Relaxed structures from a DFT study of interstitial H at the 90° Shockley partial in Si (Fd-3m)

They can include metastable forms and reference structures, such as a clean host or a free molecule. Learned potentials proposed many of the starting structures, and made any amorphous part.

The defect in the dipole's cell (HSi576, charge -1), relaxed in r2SCAN:
577
Lattice="18.8602 -18.9094 0.0129 21.0645 18.9094 -0.0214 0 0 15.3992" pbc="T T T"
Si 19.644 -16.152 0.022
Si 21.83 -15.352 0.022
Si 15.072 -12.999 0.017
Si 21.735 -12.997 0.015
Si 17.293 -12.203 0.019
Si 23.917 -12.172 0.013
Si 10.546 -9.882 0.018
Si 17.261 -9.838 0.014
Si 23.884 -9.835 0.008
Si 19.485 -9.052 0.012
Si 19.515 -6.692 0.012
Si 28.297 -6.018 0.023
Si 8.259 -5.89 0.01
Si 15.066 -5.9 0.006
Si 21.741 -5.899 0.008
Si 28.334 -3.708 0.023
Si 8.186 -3.515 0
Si 15.164 -3.533 0.005
Si 21.845 -3.542 0.01
Si 30.486 -2.876 0.048
Si 3.683 -2.76 0.022
Si 17.437 -2.757 0.006
Si 24.071 -2.742 0.001
Si 17.73 -0.406 0.013
Si 36.699 -0.406 -0.004
Si 1.098 0.396 0.034
Si 19.967 0.397 -0.004
Si 20.255 2.747 0.007
Si 34.011 2.714 0.014
Si 7.342 2.791 0.003
Si 13.743 2.895 0.017
Si 29.317 3.391 0.01
Si 22.506 3.539 0.006
Si 36.224 3.547 0.009
Si 15.951 3.607 0.006
Si 29.355 5.795 0.006
Si 16.013 5.944 0.006
Si 22.615 5.898 0.004
Si 31.604 6.621 0.001
Si 18.225 6.712 0.002
Si 24.862 6.67 0.005
Si 24.891 9.037 0.002
Si 18.246 9.059 0.002
Si 13.844 9.84 0.017
Si 20.455 9.849 -0.003
Si 27.128 9.819 0.011
Si 13.815 12.177 0.039
Si 20.421 12.205 -0.004
Si 27.103 12.196 0.001
Si 16.011 12.956 -0.008
Si 22.631 12.992 -0.005
Si 22.539 15.351 -0.005
Si 18.102 16.139 -0.005
Si 3.36 -0.4 0.084
Si 7.633 0.427 0.073
Si 13.345 0.613 0.264
Si 11.134 0.617 1.258
Si 11.718 -3.429 1.807
Si 10.578 2.869 1.761
Si 16.332 -16.142 1.946
Si 18.531 -15.343 1.948
Si 18.427 -12.987 1.941
Si 25.027 -12.957 1.924
Si 13.895 -12.264 1.941
Si 20.632 -12.197 1.939
Si 13.89 -9.87 1.931
Si 20.596 -9.841 1.935
Si 27.189 -9.813 1.905
Si 9.429 -9.052 1.942
Si 16.13 -9.066 1.941
Si 29.413 -9.094 1.927
Si 22.802 -9.042 1.935
Si 29.407 -6.776 1.931
Si 16.163 -6.689 1.942
Si 22.826 -6.691 1.933
Si 9.433 -6.646 1.93
Si 18.408 -5.908 1.939
Si 25.038 -5.91 1.923
Si 11.684 -5.829 1.87
Si 25.128 -3.556 1.923
Si 18.511 -3.544 1.943
Si 33.748 -2.865 1.943
Si 20.76 -2.751 1.934
Si 27.343 -2.789 1.928
Si 14.054 -2.703 1.91
Si 33.547 -0.538 1.896
Si 21.002 -0.396 1.936
Si 27.526 -0.415 1.884
Si 23.255 0.396 1.898
Si 37.74 0.408 1.923
Si 23.605 2.74 1.927
Si 4.08 2.761 1.937
Si 16.963 2.756 1.936
Si 32.728 3.356 1.934
Si 19.189 3.546 1.934
Si 25.901 3.487 1.92
Si 6.23 3.61 1.907
Si 12.712 3.732 1.921
Si 32.721 5.777 1.925
Si 19.295 5.902 1.928
Si 25.981 5.861 1.925
Si 12.735 6.039 1.928
Si 28.25 6.609 1.946
Si 14.948 6.745 1.93
Si 21.52 6.696 1.927
Si 8.345 6.773 1.863
Si 28.266 9.012 1.932
Si 14.95 9.074 1.935
Si 21.554 9.056 1.925
Si 23.78 9.842 1.925
Si 17.151 9.851 1.925
Si 17.116 12.194 1.923
Si 23.755 12.207 1.924
Si 19.309 12.99 1.922
Si 25.98 13.004 1.925
Si 19.216 15.341 1.917
Si 21.403 16.142 1.919
Si 21.103 18.503 1.927
Si 31.579 -5.929 1.976
Si 31.544 -3.578 2.006
Si 4.836 -3.539 1.95
Si 7.059 -2.709 1.958
Si 14.524 -0.374 2.01
H 32.086 -0.215 1.952
Si 4.488 0.414 2.005
Si 16.74 0.401 1.962
Si 30.375 2.594 1.982
Si 6.798 -0.341 2.109
Si 29.785 0.278 2.141
Si 11.233 -0.343 3.465
Si 9.469 3.686 3.696
Si 26.088 -9.066 3.837
Si 12.773 -9.039 3.847
Si 26.089 -6.739 3.845
Si 12.789 -6.638 3.826
Si 28.303 -6.034 3.844
Si 28.318 -3.727 3.841
Si 24.066 -2.762 3.848
Si 10.658 -2.651 3.755
Si 24.259 -0.407 3.841
Si 26.472 0.358 3.798
Si 34.48 0.383 3.817
Si 34.018 2.718 3.842
Si 13.683 2.783 3.828
Si 36.232 3.547 3.843
Si 22.624 5.905 3.85
Si 9.451 6.011 3.764
Si 24.872 6.682 3.845
Si 18.236 9.04 3.847
Si 24.908 9.057 3.846
Si 27.15 9.851 3.848
Si 20.414 12.193 3.847
Si 27.146 12.245 3.845
Si 22.622 12.983 3.847
Si 22.524 15.34 3.844
Si 18.122 16.141 3.848
Si 19.654 -16.145 3.874
Si 21.838 -15.341 3.873
Si 15.077 -13.001 3.862
Si 21.737 -12.99 3.864
Si 17.297 -12.206 3.865
Si 23.928 -12.192 3.858
Si 10.545 -9.884 3.862
Si 17.265 -9.844 3.861
Si 23.89 -9.849 3.855
Si 19.488 -9.057 3.86
Si 19.517 -6.698 3.859
Si 15.049 -5.874 3.865
Si 21.739 -5.903 3.858
Si 8.322 -5.81 3.864
Si 34.823 -3.612 3.877
Si 15.122 -3.496 3.872
Si 21.841 -3.549 3.855
Si 8.311 -3.393 3.856
Si 3.66 -2.768 3.866
Si 17.413 -2.744 3.87
Si 3.345 -0.406 3.874
Si 17.701 -0.393 3.931
Si 36.713 -0.405 3.857
Si 1.115 0.405 3.856
Si 13.429 0.425 3.903
Si 19.962 0.399 3.889
Si 20.262 2.749 3.86
Si 26.976 2.682 3.873
Si 7.297 2.893 3.859
Si 29.326 3.382 3.939
Si 22.512 3.542 3.85
Si 15.9 3.555 3.857
Si 29.355 5.791 3.897
Si 15.991 5.908 3.854
Si 31.605 6.619 3.852
Si 18.207 6.69 3.852
Si 11.645 6.773 3.851
Si 11.641 9.092 3.856
Si 13.85 9.844 3.856
Si 20.445 9.837 3.85
Si 13.827 12.176 3.866
Si 16.022 12.958 3.859
Si 30.454 -2.86 3.979
Si 7.708 0.603 4.126
Si 29.908 -0.608 4.421
Si 9.909 0.608 5.127
Si 27.712 -0.607 5.511
Si 10.446 2.853 5.629
Si 11.707 -3.438 5.741
Si 33.463 -0.428 5.732
Si 8.358 6.753 5.714
Si 16.318 -16.148 5.798
Si 18.522 -15.35 5.8
Si 18.421 -12.992 5.794
Si 25.025 -12.942 5.797
Si 13.942 -12.209 5.785
Si 20.628 -12.202 5.791
Si 13.914 -9.834 5.772
Si 20.59 -9.847 5.788
Si 27.194 -9.823 5.757
Si 9.427 -9.056 5.787
Si 22.797 -9.054 5.78
Si 29.4 -9.058 5.788
Si 16.149 -9.048 5.784
Si 9.432 -6.653 5.785
Si 16.177 -6.682 5.78
Si 22.818 -6.707 5.782
Si 29.395 -6.735 5.791
Si 31.602 -5.992 5.816
Si 18.421 -5.905 5.784
Si 25.029 -5.935 5.773
Si 11.678 -5.836 5.764
Si 31.579 -3.67 5.848
Si 4.821 -3.556 5.782
Si 25.093 -3.599 5.776
Si 18.526 -3.546 5.783
Si 27.306 -2.888 5.756
Si 20.775 -2.75 5.783
Si 33.712 -2.794 5.778
Si 7.029 -2.712 5.772
Si 14.014 -2.697 5.821
Si 21.043 -0.4 5.8
Si 4.326 0.408 5.828
Si 23.276 0.402 5.786
Si 37.782 0.41 5.771
Si 4.084 2.773 5.787
Si 16.949 2.751 5.786
Si 23.593 2.75 5.781
Si 19.184 3.54 5.782
Si 25.871 3.519 5.777
Si 32.865 3.504 5.788
Si 6.239 3.632 5.803
Si 12.658 3.585 5.755
Si 12.703 5.93 5.761
Si 19.292 5.899 5.778
Si 25.969 5.886 5.777
Si 32.786 5.876 5.775
Si 14.913 6.705 5.774
Si 21.521 6.687 5.777
Si 28.229 6.65 5.791
Si 14.932 9.047 5.777
Si 21.554 9.048 5.774
Si 28.257 9.038 5.778
Si 17.144 9.819 5.773
Si 23.78 9.83 5.774
Si 17.121 12.159 5.77
Si 23.75 12.195 5.77
Si 19.31 12.983 5.773
Si 25.972 12.989 5.769
Si 19.227 15.339 5.772
Si 21.415 16.144 5.775
Si 21.16 18.512 5.779
Si 6.532 -0.376 5.885
Si 16.578 0.408 5.856
Si 30.641 2.667 5.854
Si 14.258 -0.335 5.952
Si 31.253 0.356 6.074
Si 9.813 -0.375 7.311
Si 26.765 0.326 7.537
Si 10.407 -2.684 7.598
Si 24.444 -0.406 7.642
Si 34.522 0.364 7.642
Si 9.464 3.678 7.588
Si 9.441 6.001 7.641
Si 19.653 -16.147 7.727
Si 21.838 -15.344 7.724
Si 15.075 -12.997 7.717
Si 21.744 -12.987 7.716
Si 17.295 -12.201 7.719
Si 23.927 -12.156 7.714
Si 10.548 -9.87 7.715
Si 17.263 -9.836 7.714
Si 23.901 -9.815 7.709
Si 12.783 -9.055 7.698
Si 19.488 -9.05 7.713
Si 26.107 -9.032 7.684
Si 12.812 -6.67 7.676
Si 19.519 -6.689 7.713
Si 26.128 -6.692 7.698
Si 8.258 -5.889 7.709
Si 15.067 -5.897 7.707
Si 21.746 -5.898 7.709
Si 28.341 -5.926 7.714
Si 28.385 -3.581 7.719
Si 34.814 -3.631 7.681
Si 8.185 -3.514 7.7
Si 15.166 -3.53 7.707
Si 21.853 -3.539 7.71
Si 3.686 -2.761 7.725
Si 17.439 -2.754 7.709
Si 24.088 -2.75 7.7
Si 17.736 -0.404 7.721
Si 36.738 -0.41 7.685
Si 19.978 0.397 7.713
Si 20.258 2.748 7.71
Si 27.022 2.686 7.663
Si 34.022 2.702 7.718
Si 7.341 2.791 7.704
Si 13.741 2.894 7.716
Si 29.335 3.428 7.713
Si 22.511 3.538 7.711
Si 36.231 3.547 7.71
Si 15.948 3.611 7.705
Si 29.361 5.823 7.703
Si 16.011 5.947 7.702
Si 22.616 5.897 7.706
Si 31.609 6.638 7.696
Si 11.645 6.745 7.68
Si 18.223 6.713 7.703
Si 24.864 6.668 7.709
Si 24.892 9.037 7.703
Si 11.641 9.068 7.685
Si 18.246 9.059 7.703
Si 13.85 9.823 7.708
Si 20.455 9.848 7.699
Si 27.128 9.821 7.707
Si 13.828 12.153 7.727
Si 20.423 12.202 7.699
Si 27.102 12.197 7.699
Si 16.021 12.943 7.685
Si 22.633 12.991 7.698
Si 22.542 15.349 7.7
Si 18.112 16.133 7.69
Si 30.604 -2.858 7.81
Si 3.375 -0.399 7.796
Si 1.123 0.402 7.758
Si 7.631 0.427 7.775
Si 13.341 0.612 7.964
Si 31.152 -0.608 8.265
Si 11.13 0.617 8.957
Si 33.323 -0.606 9.387
Si 11.717 -3.427 9.507
Si 10.576 2.868 9.461
Si 16.331 -16.148 9.647
Si 18.53 -15.344 9.649
Si 18.426 -12.988 9.641
Si 25.026 -12.957 9.624
Si 13.897 -12.258 9.639
Si 20.633 -12.195 9.639
Si 13.893 -9.865 9.631
Si 20.599 -9.839 9.634
Si 27.185 -9.815 9.606
Si 16.132 -9.062 9.641
Si 29.402 -9.09 9.622
Si 9.429 -9.046 9.641
Si 22.807 -9.037 9.635
Si 29.395 -6.77 9.628
Si 16.166 -6.686 9.642
Si 22.836 -6.686 9.632
Si 9.434 -6.642 9.63
Si 18.413 -5.905 9.639
Si 25.05 -5.9 9.624
Si 11.684 -5.827 9.57
Si 18.52 -3.54 9.643
Si 25.144 -3.548 9.629
Si 33.751 -2.896 9.621
Si 27.361 -2.775 9.648
Si 14.053 -2.702 9.61
Si 20.773 -2.748 9.635
Si 21.065 -0.398 9.627
Si 27.589 -0.415 9.594
Si 23.354 0.383 9.597
Si 37.724 0.401 9.632
Si 23.627 2.734 9.622
Si 4.081 2.761 9.64
Si 16.962 2.76 9.635
Si 32.733 3.38 9.627
Si 19.189 3.548 9.634
Si 25.924 3.469 9.625
Si 6.231 3.61 9.608
Si 12.71 3.731 9.62
Si 32.722 5.795 9.619
Si 19.294 5.904 9.629
Si 25.991 5.851 9.622
Si 12.734 6.037 9.626
Si 28.249 6.625 9.645
Si 14.948 6.741 9.629
Si 21.52 6.696 9.628
Si 8.342 6.772 9.562
Si 28.265 9.023 9.63
Si 14.952 9.068 9.634
Si 21.554 9.055 9.627
Si 23.781 9.841 9.626
Si 17.151 9.851 9.627
Si 17.114 12.193 9.626
Si 23.756 12.206 9.626
Si 19.308 12.988 9.623
Si 25.98 13.002 9.627
Si 19.211 15.339 9.62
Si 21.398 16.141 9.621
Si 21.094 18.501 9.636
Si 31.596 -6.029 9.687
Si 31.587 -3.713 9.73
Si 4.837 -3.54 9.653
Si 7.059 -2.71 9.659
Si 14.522 -0.373 9.709
Si 4.494 0.414 9.716
Si 16.736 0.405 9.661
Si 30.38 2.649 9.695
Si 6.802 -0.342 9.815
Si 29.806 0.343 9.883
Si 11.231 -0.343 11.164
Si 34.262 0.329 11.411
Si 9.469 3.684 11.396
Si 26.089 -9.059 11.538
Si 12.774 -9.035 11.547
Si 26.093 -6.729 11.55
Si 12.791 -6.635 11.525
Si 28.305 -6.016 11.548
Si 10.658 -2.651 11.456
Si 36.574 -0.414 11.498
Si 33.987 2.697 11.529
Si 13.683 2.784 11.527
Si 22.521 3.537 11.543
Si 36.21 3.526 11.538
Si 22.627 5.9 11.546
Si 9.45 6.008 11.463
Si 24.876 6.675 11.541
Si 11.643 6.771 11.547
Si 11.637 9.089 11.55
Si 24.91 9.052 11.544
Si 20.41 12.195 11.55
Si 27.147 12.244 11.546
Si 22.619 12.983 11.548
Si 22.52 15.34 11.545
Si 18.103 16.146 11.543
Si 19.65 -16.147 11.575
Si 21.835 -15.342 11.574
Si 15.065 -13.016 11.56
Si 21.736 -12.99 11.564
Si 17.288 -12.215 11.563
Si 23.927 -12.19 11.558
Si 10.547 -9.877 11.561
Si 17.263 -9.849 11.56
Si 23.891 -9.846 11.556
Si 19.487 -9.058 11.559
Si 19.522 -6.697 11.557
Si 15.051 -5.871 11.565
Si 21.746 -5.898 11.556
Si 8.322 -5.811 11.565
Si 28.338 -3.703 11.562
Si 34.807 -3.606 11.582
Si 15.124 -3.494 11.57
Si 21.856 -3.542 11.555
Si 8.311 -3.395 11.557
Si 30.493 -2.874 11.64
Si 3.657 -2.77 11.568
Si 17.417 -2.742 11.566
Si 24.084 -2.747 11.554
Si 3.337 -0.408 11.579
Si 17.712 -0.391 11.618
Si 24.362 -0.397 11.56
Si 26.626 0.312 11.605
Si 1.102 0.402 11.562
Si 13.426 0.426 11.601
Si 19.981 0.397 11.568
Si 20.268 2.748 11.553
Si 26.991 2.665 11.585
Si 7.298 2.891 11.559
Si 29.315 3.425 11.643
Si 15.899 3.557 11.557
Si 29.353 5.818 11.596
Si 15.99 5.91 11.556
Si 31.607 6.629 11.551
Si 18.206 6.692 11.553
Si 18.233 9.043 11.55
Si 13.855 9.815 11.566
Si 20.443 9.839 11.552
Si 27.15 9.851 11.551
Si 13.835 12.136 11.588
Si 16.013 12.96 11.559
Si 7.712 0.602 11.828
Si 29.987 -0.607 12.025
Si 9.912 0.609 12.829
Si 10.447 2.854 13.329
Si 11.708 -3.439 13.44
Si 33.416 -0.442 13.448
Si 37.685 0.392 13.433
Si 8.356 6.748 13.412
Si 16.3 -16.156 13.492
Si 18.508 -15.358 13.496
Si 18.414 -12.998 13.492
Si 25.023 -12.945 13.496
Si 13.939 -12.211 13.484
Si 20.622 -12.206 13.49
Si 13.914 -9.835 13.471
Si 20.589 -9.848 13.486
Si 27.19 -9.83 13.456
Si 9.428 -9.059 13.489
Si 22.796 -9.052 13.48
Si 29.397 -9.069 13.483
Si 16.148 -9.05 13.482
Si 29.386 -6.751 13.489
Si 9.433 -6.656 13.487
Si 16.178 -6.682 13.479
Si 22.821 -6.701 13.481
Si 31.591 -6.001 13.515
Si 18.421 -5.905 13.481
Si 25.031 -5.919 13.475
Si 11.679 -5.837 13.464
Si 31.553 -3.683 13.54
Si 4.82 -3.557 13.482
Si 25.113 -3.574 13.481
Si 18.528 -3.546 13.479
Si 27.333 -2.867 13.49
Si 20.776 -2.75 13.478
Si 33.684 -2.801 13.488
Si 7.029 -2.713 13.472
Si 14.015 -2.697 13.519
Si 27.906 -0.594 13.456
Si 21.045 -0.399 13.483
Si 4.327 0.406 13.525
Si 16.582 0.408 13.545
Si 23.275 0.402 13.464
Si 23.594 2.748 13.478
Si 30.63 2.68 13.529
Si 4.082 2.771 13.485
Si 16.951 2.751 13.483
Si 19.187 3.539 13.476
Si 25.87 3.516 13.478
Si 32.854 3.505 13.479
Si 6.238 3.629 13.502
Si 12.659 3.587 13.454
Si 12.703 5.932 13.46
Si 19.293 5.898 13.475
Si 25.969 5.881 13.476
Si 32.784 5.876 13.472
Si 14.914 6.703 13.482
Si 21.522 6.686 13.472
Si 28.227 6.65 13.498
Si 14.933 9.043 13.493
Si 21.554 9.046 13.472
Si 28.257 9.037 13.482
Si 17.14 9.826 13.476
Si 23.781 9.828 13.471
Si 17.113 12.169 13.474
Si 23.751 12.194 13.468
Si 19.302 12.991 13.473
Si 25.972 12.987 13.47
Si 19.213 15.348 13.47
Si 21.403 16.146 13.471
Si 21.097 18.508 13.46
Si 6.533 -0.377 13.584
Si 14.26 -0.334 13.647
Si 31.242 0.386 13.676
Si 9.816 -0.375 15.012
Si 10.408 -2.684 15.298
Si 29.953 -0.609 15.334
Si 26.629 0.329 15.263
Si 9.465 3.679 15.288
Si 9.442 6.002 15.34
Si 12.781 -9.061 15.398
Si 26.086 -9.063 15.382
Si 12.811 -6.674 15.375
Si 26.088 -6.736 15.397
Si 34.801 -3.614 15.393
Si 24.349 -0.39 15.372
Si 34.473 0.376 15.355
Si 26.987 2.675 15.375
Si 11.646 6.745 15.379
Si 11.642 9.067 15.384
